Relaxed structures: Pnma Bi2S3(100) on Fd-3m Si(110)

1 cell of Bi2S3(100) on 2 of Si(110), with [010] along [1-10]; the film is strained by −2.2% and −3.7% in the plane and +3.3% along its normal. The learned potential PET-MAD placed the film on the substrate, for up to three pairs of terminations. DFT then relaxed up to 6 Å on each side of the interface, with the rest of the substrate held and the rest of the film rigid, and the same atoms of each slab alone.

The interface (16 Bi, 4 H, 24 S and 48 Si atoms), relaxed in r2SCAN+rVV10:
92
Lattice="3.8403 0 0 0 10.862 0 0 0 60.48" pbc="T T F"
H 0.008 2.223 6.869
H 1.932 4.58 6.869
H 0.008 7.654 6.869
H 1.932 10.011 6.869
Si 1.927 0.02 8.085
Si 0.008 1.355 8.086
Si 1.927 5.451 8.085
Si 0.008 6.786 8.086
Si 0.006 2.723 9.985
Si 1.927 4.077 9.984
Si 0.006 8.154 9.985
Si 1.927 9.508 9.984
Si 1.922 0.004 11.899
Si 0.004 1.359 11.898
Si 1.922 5.435 11.899
Si 0.004 6.79 11.898
Si 0 2.716 13.813
Si 1.92 4.073 13.813
Si 0 8.146 13.813
Si 1.92 9.504 13.813
Si 1.92 0 15.733
Si 0 1.358 15.733
Si 1.92 5.431 15.733
Si 0 6.789 15.733
Si 0 2.716 17.653
Si 1.92 4.073 17.653
Si 0 8.146 17.653
Si 1.92 9.504 17.653
Si 1.92 0 19.573
Si 0 1.358 19.573
Si 1.92 5.431 19.573
Si 0 6.789 19.573
Si 0 2.716 21.493
Si 1.92 4.073 21.493
Si 0 8.146 21.493
Si 1.92 9.504 21.493
Si 1.92 0 23.413
Si 0 1.358 23.413
Si 1.92 5.431 23.413
Si 0 6.789 23.413
Si 3.84 2.727 25.322
Si 1.919 9.488 25.31
Si 1.92 4.086 25.354
Si 3.84 8.128 25.372
Si 1.919 0.065 27.156
Si 3.839 1.416 27.274
Si 1.919 5.36 27.345
Si 3.839 6.701 27.274
Si 1.918 9.408 28.921
Si 3.839 2.944 29.06
Si 3.838 8.099 29.179
Si 1.919 4.267 29.436
S 1.917 10.558 30.751
S 3.837 7.462 31.283
Bi 3.837 1.512 31.371
S 1.916 2.932 32.797
Bi 1.917 8.859 32.926
Bi 3.836 5.013 33.374
S 3.836 10.502 34.052
S 1.916 6.441 34.587
Bi 1.916 1.652 35.173
S 3.836 3.546 35.657
S 1.914 9.001 36.681
Bi 3.833 7.196 37.314
S 3.833 0.896 37.722
S 1.915 5.452 38.681
Bi 1.912 10.408 38.993
Bi 3.834 3.329 39.41
S 3.833 8.288 39.722
S 1.916 1.985 40.686
Bi 1.916 6.545 41.1
S 3.835 4.742 41.72
S 1.915 10.175 42.557
Bi 3.836 1.115 43.192
S 3.833 7.403 43.599
S 1.914 2.861 44.564
Bi 1.913 8.755 44.864
Bi 3.835 4.973 45.298
S 3.832 0.014 45.595
S 1.913 6.322 46.568
Bi 1.911 1.758 46.976
S 3.834 3.56 47.606
S 1.92 8.95 48.415
Bi 0 7.118 49.077
S 3.838 0.92 49.486
S 1.921 5.364 50.441
Bi 1.918 10.349 50.69
Bi 0 3.069 51.447
S 3.839 8.29 51.455
S 1.92 1.78 52.678
Bi 1.921 6.417 52.772
S 0 4.788 53.632

The strained slab of Pnma Bi2S3(100) alone (16 Bi and 24 S atoms), relaxed in r2SCAN+rVV10:
40
Lattice="3.8403 0 0 0 10.862 0 0 0 36" pbc="T T F"
S 1.911 10.252 6.515
Bi 3.831 1.023 7.366
S 3.829 7.257 7.469
S 1.911 2.913 8.692
Bi 1.909 8.545 8.699
Bi 3.83 4.972 9.466
S 3.83 10.854 9.699
S 1.91 6.406 10.661
Bi 1.911 1.746 11.069
S 3.83 3.581 11.732
S 1.906 9.059 12.541
Bi 3.826 7.254 13.173
S 3.825 0.954 13.582
S 1.907 5.51 14.54
Bi 1.904 10.466 14.853
Bi 3.827 3.387 15.269
S 3.826 8.346 15.581
S 1.909 2.043 16.546
Bi 1.908 6.603 16.96
S 3.827 4.8 17.579
S 1.907 10.234 18.417
Bi 3.828 1.174 19.052
S 3.825 7.461 19.459
S 1.906 2.92 20.423
Bi 1.906 8.813 20.724
Bi 3.827 5.031 21.158
S 3.824 0.072 21.454
S 1.906 6.38 22.427
Bi 1.903 1.817 22.835
S 3.826 3.618 23.465
S 1.913 9.008 24.275
Bi 3.833 7.177 24.937
S 3.83 0.978 25.346
S 1.914 5.423 26.3
Bi 1.91 10.408 26.55
Bi 3.833 3.128 27.307
S 3.832 8.348 27.314
S 1.913 1.839 28.537
Bi 1.913 6.475 28.632
S 3.833 4.847 29.491
